Relaxed structures from a DFT study of an ordered monolayer of the thiol C8H18S (R-SH → RS* + H*, R = octyl, H* on a surface anion) on bare monoclinic HfO2(001)

They can include metastable forms, forms that only their symmetry keeps from distorting, and reference structures, such as a clean host or a free molecule. Many lattices were held, and may come from another functional. Learned potentials proposed many of the starting structures, and made any amorphous part.

A slab (8 C, 18 H, 8 Hf, 16 O and 1 S atoms), relaxed in rev-vdW-DF2 with the first 6 atoms held:
51
Lattice="5.0895 0 0 0 5.1842 0 0 0 42" pbc="T T F"
O 4.043 3.686 1
O 1.29 1.035 1.263
Hf 2.806 4.949 1.895
Hf 0.106 2.399 2.099
O 1.55 3.67 2.667
O 3.633 1.3 2.998
O 3.939 3.97 3.57
O 0.852 1.625 4.023
Hf 2.484 2.809 4.461
Hf 4.746 0.216 4.833
O 1.274 4.217 5.246
O 3.168 1.295 5.752
O 3.619 3.824 6.151
O 0.4 0.913 6.733
Hf 2.083 4.957 7.079
Hf 4.302 2.362 7.497
O 0.9 3.496 7.838
O 2.773 1.245 8.404
O 3.219 3.906 8.774
O 5.061 1.73 9.435
Hf 1.607 2.888 9.755
Hf 3.948 0.149 10.036
O 0.53 4.363 10.433
O 2.459 1.367 10.945
H 2.326 1.293 11.909
H 4.706 2.297 11.892
S 3.045 4.039 12.098
C 4.395 2.966 12.715
H 0.171 3.612 12.933
H 0.51 0.701 13.542
H 3.185 1.45 13.718
C 4.027 2.135 13.937
C 0.142 1.31 14.395
H 0.969 1.995 14.664
H 3.685 2.795 14.754
H 1.525 4.251 15.175
H 4.151 4.845 15.28
C 4.941 0.378 15.57
C 1.099 4.81 16.033
H 1.875 0.36 16.325
H 4.527 0.96 16.417
H 2.578 2.608 16.833
H 0.109 3.089 16.901
C 0.853 3.852 17.198
C 2.128 3.161 17.679
H 2.87 3.929 17.967
H 0.397 4.405 18.042
H 1.161 1.426 18.585
C 1.896 2.206 18.849
H 2.827 1.701 19.153
H 1.505 2.745 19.728

A slab (8 C, 18 H, 8 Hf, 16 O and 1 S atoms), relaxed in rev-vdW-DF2 with the first 6 atoms held:
51
Lattice="5.0895 0 0 0 5.1842 0 0 0 42" pbc="T T F"
O 4.043 3.686 1
O 1.29 1.035 1.263
Hf 2.806 4.949 1.895
Hf 0.106 2.399 2.099
O 1.55 3.67 2.667
O 3.633 1.3 2.998
O 3.939 3.97 3.572
O 0.849 1.631 4.025
Hf 2.48 2.815 4.462
Hf 4.744 0.22 4.832
O 1.282 4.236 5.232
O 3.163 1.299 5.762
O 3.614 3.825 6.157
O 0.393 0.909 6.728
Hf 2.082 4.963 7.08
Hf 4.285 2.352 7.496
O 0.906 3.473 7.785
O 2.755 1.243 8.419
O 3.234 3.919 8.811
O 0.005 1.684 9.4
Hf 1.593 2.864 9.681
Hf 3.958 0.169 10.112
O 0.586 4.365 10.408
O 2.708 1.672 10.992
H 3.02 2.237 11.759
H 1.34 0.191 12.409
S 3.47 4.25 12.356
C 1.978 4.927 13.181
H 1.422 4.07 13.596
H 2.959 1.548 13.887
H 0.479 1.895 14.003
C 2.296 0.753 14.278
C 1.011 1.376 14.827
H 2.861 0.262 15.093
H 0.326 0.573 15.159
H 4.544 3.521 15.62
H 1.946 3.146 15.659
C 1.239 2.357 15.977
C 5.03 2.996 16.467
H 1.733 1.833 16.819
H 4.324 2.2 16.77
H 0.819 4.783 17.322
H 3.405 5.089 17.284
C 0.131 3.971 17.629
C 3.91 4.579 18.127
H 3.227 3.767 18.439
H 0.635 3.452 18.469
H 4.758 1.214 18.983
C 4.101 0.379 19.28
H 3.141 0.808 19.611
H 4.565 5.069 20.149

A slab (8 C, 18 H, 8 Hf, 16 O and 1 S atoms), relaxed in rev-vdW-DF2 with the first 6 atoms held:
51
Lattice="5.0895 0 0 0 5.1842 0 0 0 42" pbc="T T F"
O 4.043 3.686 1
O 1.29 1.035 1.263
Hf 2.806 4.949 1.895
Hf 0.106 2.399 2.099
O 1.55 3.67 2.667
O 3.633 1.3 2.998
O 3.94 3.97 3.571
O 0.849 1.631 4.025
Hf 2.482 2.814 4.462
Hf 4.745 0.22 4.832
O 1.281 4.233 5.234
O 3.164 1.299 5.761
O 3.617 3.826 6.155
O 0.393 0.908 6.731
Hf 2.082 4.961 7.079
Hf 4.289 2.355 7.497
O 0.907 3.477 7.795
O 2.76 1.241 8.417
O 3.233 3.915 8.803
O 0 1.698 9.408
Hf 1.597 2.871 9.696
Hf 3.953 0.172 10.092
O 0.581 4.369 10.413
O 2.659 1.607 10.999
H 2.981 2.15 11.775
S 3.469 4.169 12.279
H 1.321 0.053 12.688
H 0.916 2.898 13.261
C 2.062 4.721 13.317
C 1.446 3.511 14.016
H 2.464 0.255 14.054
H 2.253 2.876 14.428
H 4.786 4.554 14.761
H 4.366 2.086 14.895
C 0.473 3.863 15.14
C 4.906 2.607 15.712
H 1.012 4.405 15.942
H 0.606 1.902 16.041
H 2.764 1.075 16.58
H 3.155 3.568 16.553
C 3.947 2.863 16.872
C 3.311 1.578 17.403
H 4.109 0.874 17.706
H 4.488 3.37 17.695
H 1.556 2.492 18.277
H 1.191 5.161 18.305
C 2.361 1.797 18.58
C 1.754 0.494 19.1
H 2.907 2.305 19.397
H 2.54 4.987 19.448
H 1.063 0.67 19.94

A slab (16 C, 36 H, 24 Hf, 48 O and 2 S atoms), relaxed in rev-vdW-DF2 with the first 18 atoms held:
126
Lattice="-10.179 5.1842 0 -5.0895 -5.1842 0 0 0 42" pbc="T T F"
O -11.226 -1.498 1
O -6.136 -1.498 1
O -11.226 3.686 1
O -13.978 1.035 1.263
O -8.889 1.035 1.263
O -3.799 1.035 1.263
Hf -12.462 -0.235 1.895
Hf -7.373 -0.235 1.895
Hf -2.283 -0.235 1.895
Hf -4.983 -2.785 2.099
Hf -10.072 2.399 2.099
Hf -4.983 2.399 2.099
O -8.629 -1.515 2.667
O -3.539 -1.515 2.667
O -8.629 3.67 2.667
O -6.546 -3.885 2.998
O -11.635 1.299 2.998
O -6.546 1.299 2.998
O -11.329 -1.208 3.557
O -6.246 -1.223 3.587
O -11.334 3.966 3.579
O -4.224 -3.595 4.009
O -9.31 1.604 3.992
O -4.226 1.609 4.014
Hf -7.688 2.798 4.444
Hf -7.699 -2.381 4.477
Hf -2.604 -2.397 4.46
Hf -5.438 -4.971 4.845
Hf -10.522 0.231 4.827
Hf -5.416 0.21 4.825
O -8.925 -0.985 5.28
O -3.837 -1.023 5.273
O -8.941 4.154 5.297
O -12.111 1.271 5.746
O -6.988 1.277 5.701
O -7.018 -3.913 5.753
O -11.639 -1.363 6.099
O -6.593 -1.386 6.2
O -1.479 -1.375 6.16
O -4.684 -4.242 6.731
O -4.668 0.921 6.711
O -9.735 1.02 6.685
Hf -3.044 -0.309 7.104
Hf -13.172 -0.236 7.056
Hf -8.072 -0.165 7.061
Hf -5.944 -2.876 7.533
Hf -5.775 2.433 7.466
Hf -10.938 2.426 7.556
O -4.319 -1.691 7.89
O -9.283 -1.518 7.925
O -9.336 3.643 8.014
O -7.385 1.372 8.29
O -7.541 -3.923 8.362
O -12.517 1.264 8.384
O -11.976 -1.246 8.651
O -1.913 -1.312 8.78
O -6.919 -1.2 8.946
O -10.124 1.662 9.413
O -5.063 1.779 9.4
O -5.236 -3.63 9.528
Hf -8.36 2.636 9.585
Hf -3.46 -2.578 9.687
Hf -8.678 -2.068 9.898
Hf -5.771 0.036 10.125
Hf -11.458 0.197 10.102
Hf -1.784 0.376 10.167
O -3.884 -0.709 10.416
O -9.869 -0.799 10.775
O -7.411 1.245 10.856
O -12.883 -1.152 11.013
O -12.585 1.587 10.991
O -7.837 -3.406 11.071
H -13.614 -0.824 11.612
H -7.495 1.302 11.83
S -10.553 4.537 11.981
H -4.961 -2.749 12.139
H -9.95 1.743 12.241
S -6.362 -0.779 12.378
H -12.164 2.889 12.743
C -5.105 -1.99 12.93
H -4.158 -1.443 13.063
C -11.204 3.252 13.13
H -9.358 -0.463 13.187
C -10.221 2.093 13.257
H -11.699 0.544 13.518
H -9.281 2.446 13.726
H -8.927 -2.865 13.902
H -14.157 1.018 13.851
H -6.41 -3.327 13.989
C -10.793 0.908 14.04
H -11.216 -1.853 14.111
H -11.364 3.744 14.102
C -5.52 -2.71 14.207
C -9.784 -0.233 14.18
C -4.383 -3.603 14.712
H -3.277 -0.056 14.739
C -10.383 -1.514 14.762
H -8.937 0.097 14.811
C -9.354 -2.635 14.899
H -5.633 0.873 14.881
H -5.821 -1.977 14.977
H -11.133 1.244 15.038
H -3.553 -2.978 15.092
H -8.53 4.277 15.056
H -0.676 0.104 15.442
H -8.507 -2.27 15.514
C -4.821 1.268 15.521
C -3.744 0.2 15.706
C -4.825 -4.606 15.778
H -10.833 -1.302 15.751
C -13.966 -0.516 16.033
H -8.071 2.046 15.991
H -4.149 -0.727 16.142
H -2.942 0.561 16.372
H -10.332 3.116 16.402
H -13.069 -0.083 16.516
H -5.28 1.504 16.499
H -5.072 -4.084 16.722
C -9.404 3.501 16.869
C -8.401 2.353 17.001
H -9.859 0.747 17.236
H -7.493 2.718 17.515
C -8.964 1.143 17.745
H -8.228 0.326 17.806
H -9.697 3.858 17.875
H -9.257 1.409 18.774

A slab (16 C, 36 H, 24 Hf, 48 O and 2 S atoms), relaxed in rev-vdW-DF2 with the first 18 atoms held:
126
Lattice="-10.179 5.1842 0 -5.0895 -5.1842 0 0 0 42" pbc="T T F"
O -11.226 -1.498 1
O -6.136 -1.498 1
O -11.226 3.686 1
O -13.978 1.035 1.263
O -8.889 1.035 1.263
O -3.799 1.035 1.263
Hf -12.462 -0.235 1.895
Hf -7.373 -0.235 1.895
Hf -2.283 -0.235 1.895
Hf -4.983 -2.785 2.099
Hf -10.072 2.399 2.099
Hf -4.983 2.399 2.099
O -8.629 -1.515 2.667
O -3.539 -1.515 2.667
O -8.629 3.67 2.667
O -6.546 -3.885 2.998
O -11.635 1.299 2.998
O -6.546 1.299 2.998
O -11.337 -1.224 3.593
O -6.243 -1.217 3.577
O -11.333 3.974 3.558
O -4.219 -3.581 3.986
O -9.313 1.609 4.011
O -4.222 1.587 4.006
Hf -2.603 -2.384 4.447
Hf -7.693 -2.397 4.459
Hf -7.704 2.808 4.483
Hf -5.437 -4.95 4.819
Hf -10.505 0.213 4.826
Hf -5.439 0.215 4.844
O -8.932 -1.028 5.279
O -3.859 -1.038 5.31
O -8.926 4.208 5.277
O -7.024 -3.914 5.736
O -12.073 1.282 5.705
O -7.011 1.281 5.755
O -1.465 -1.362 6.106
O -11.688 -1.37 6.219
O -6.567 -1.368 6.154
O -4.646 -4.155 6.662
O -9.749 0.933 6.701
O -4.674 0.956 6.725
Hf -8.129 -0.301 7.099
Hf -13.183 -0.158 7.071
Hf -2.993 -0.234 7.066
Hf -5.923 2.328 7.53
Hf -10.894 2.412 7.462
Hf -5.832 -2.752 7.551
O -9.405 -1.666 7.909
O -9.285 3.639 7.914
O -4.255 -1.515 8.052
O -12.52 1.397 8.273
O -7.405 -3.916 8.37
O -7.524 1.275 8.369
O -1.798 -1.253 8.665
O -7.003 -1.297 8.761
O -11.995 -1.215 9.009
O -5.011 -3.562 9.366
O -10.154 1.708 9.392
O -5.189 1.548 9.506
Hf -3.28 -2.539 9.633
Hf -8.505 -2.58 9.695
Hf -8.669 3.045 9.86
Hf -1.221 0.18 10.091
Hf -6.789 0.387 10.134
Hf -10.828 -0.001 10.199
O -8.959 -0.76 10.488
O -9.805 4.347 10.737
O -12.549 1.18 10.833
O -7.471 -3.636 10.986
O -2.549 -1.2 11.075
O -7.758 1.762 11.077
S -5.364 -1.049 11.645
H -3.217 -0.85 11.714
H -12.563 1.261 11.812
H -4.782 -3.998 12.558
S -11.329 -0.534 12.568
H -7.14 -2.194 12.809
H -4.415 2.014 12.789
C -6.256 -1.636 13.147
H -9.011 -0.799 13.172
H -9.093 3.928 13.196
H -6.223 -4.42 13.498
C -5.22 -3.958 13.576
C -9.955 -1.193 13.574
C -9.921 -2.713 13.707
H -6.572 -0.728 13.682
H -5.859 2.08 13.809
H -8.146 1.633 13.871
C -5.366 -2.508 14.029
H -4.369 -2.045 14.124
H -3.364 0.165 14.104
C -9.44 4.096 14.23
H -10.482 3.718 14.268
C -14.525 0.408 14.531
H -13.484 0.785 14.495
H -10.106 -0.742 14.57
H -9.628 1.449 14.805
C -9.082 -3.125 14.923
H -8.094 -2.631 14.874
C -8.579 1.791 14.877
H -5.798 -2.502 15.049
C -3.792 0.552 15.05
H -4.778 0.064 15.161
C -8.574 3.286 15.193
H -7.535 3.669 15.158
H -2.297 -1.742 15.351
H -4.694 -4.609 15.57
H -7.833 -0.114 15.675
H -9.566 -2.736 15.841
C -7.834 0.961 15.922
H -6.784 1.286 16.015
H -1.907 0.648 16.105
C -2.889 0.149 16.217
H -8.924 3.443 16.232
C -2.675 -1.362 16.321
H -3.649 -1.862 16.483
H -11.253 1.535 16.492
H -8.3 1.07 16.916
H -3.319 0.528 17.164
H -10.922 3.922 17.281
C -11.886 3.401 17.426
C -11.657 1.89 17.455
H -12.601 1.349 17.635
H -10.947 1.599 18.245
H -2.096 -1.443 18.403

A slab (16 C, 36 H, 24 Hf, 48 O and 2 S atoms), relaxed in rev-vdW-DF2 with the first 18 atoms held:
126
Lattice="-10.179 5.1842 0 -5.0895 -5.1842 0 0 0 42" pbc="T T F"
O -11.226 -1.498 1
O -6.136 -1.498 1
O -11.226 3.686 1
O -13.978 1.035 1.263
O -8.889 1.035 1.263
O -3.799 1.035 1.263
Hf -12.462 -0.235 1.895
Hf -7.373 -0.235 1.895
Hf -2.283 -0.235 1.895
Hf -4.983 -2.785 2.099
Hf -10.072 2.399 2.099
Hf -4.983 2.399 2.099
O -8.629 -1.515 2.667
O -3.539 -1.515 2.667
O -8.629 3.67 2.667
O -6.546 -3.885 2.998
O -11.635 1.299 2.998
O -6.546 1.299 2.998
O -11.342 -1.208 3.58
O -6.236 -1.227 3.567
O -11.339 3.967 3.597
O -4.218 -3.594 3.995
O -9.323 1.619 4.004
O -4.211 1.596 3.994
Hf -7.695 -2.379 4.458
Hf -2.608 -2.396 4.477
Hf -7.716 2.821 4.464
Hf -5.424 -4.965 4.84
Hf -10.542 0.244 4.831
Hf -5.419 0.213 4.812
O -8.921 -0.964 5.236
O -3.845 -1.034 5.303
O -8.95 4.167 5.318
O -6.991 -3.892 5.743
O -12.107 1.291 5.744
O -6.988 1.302 5.724
O -6.565 -1.352 6.148
O -1.475 -1.359 6.226
O -11.679 -1.333 6.159
O -4.623 -4.182 6.691
O -9.749 1.001 6.703
O -4.641 0.965 6.651
Hf -8.121 -0.227 7.05
Hf -13.197 -0.223 7.138
Hf -3.012 -0.235 7.094
Hf -5.881 2.365 7.419
Hf -5.836 -2.795 7.493
Hf -10.913 2.396 7.593
O -9.353 -1.63 7.799
O -4.295 -1.523 8.003
O -9.316 3.608 8.038
O -7.418 1.283 8.347
O -7.368 -3.92 8.36
O -12.393 1.199 8.421
O -7.029 -1.272 8.75
O -12.006 -1.348 8.834
O -1.952 -1.23 8.896
O -5.019 1.563 9.271
O -4.981 -3.572 9.371
O -10.094 1.645 9.474
Hf -8.587 -2.372 9.671
Hf -3.553 -2.212 9.893
Hf -8.411 2.693 9.874
Hf -6.252 0.192 9.955
Hf -11.256 0.099 10.064
Hf -1.267 0.347 10.094
O -9.616 -0.941 10.528
O -4.898 -1.04 10.716
O -9.753 4.236 10.663
O -7.452 -3.408 10.919
O -7.534 1.237 10.968
O -12.658 1.464 10.956
H -9.601 4.292 11.633
H -12.577 1.64 11.916
S -12.342 -1.186 12.042
S -2.188 -1.035 12.108
H -10.273 -2.407 12.266
H -3.819 0.707 12.408
C -6.008 3.01 12.957
C -3.455 -0.106 13.052
H -4.281 -0.813 13.216
H -9.091 -0.146 13.194
H -10.713 0.539 13.249
H -6.499 2.069 13.253
H -7.628 -2.761 13.594
C -9.975 -0.029 13.848
H -6.175 -3.722 13.866
H -8.778 2.42 13.886
C -10.585 -1.395 14.174
C -7.166 -3.48 14.296
H -10.477 2.647 14.3
C -2.954 0.452 14.379
H -13.606 -0.319 14.597
H -9.838 -2.029 14.688
C -9.506 2.304 14.711
H -11.417 -1.256 14.889
H -6.695 -0.845 14.86
H -2.443 -0.34 14.96
H -3.858 0.714 14.958
C -9.63 0.822 15.074
H -10.178 4.961 15.179
H -5.213 -1.63 15.429
C -14.239 -0.481 15.49
H -8.693 0.463 15.539
C -7.013 -2.826 15.671
C -6.284 -1.481 15.671
H -10.42 0.704 15.841
C -9.109 3.22 15.87
H -8.026 -2.668 16.094
H -6.145 1.217 16.147
H -8.094 2.954 16.224
H -3.658 -3.677 16.314
H -6.506 -3.523 16.366
C -13.79 0.447 16.617
H -9.786 3.045 16.73
H -12.751 0.232 16.918
H -4.697 0.552 16.914
C -6.425 -0.745 17.006
C -5.791 0.647 17.028
H -7.503 -0.651 17.243
H -14.423 0.326 17.511
H -5.991 -1.36 17.817
C -6.102 1.43 18.302
H -5.638 2.428 18.288
H -7.189 1.566 18.426
H -5.73 0.9 19.194
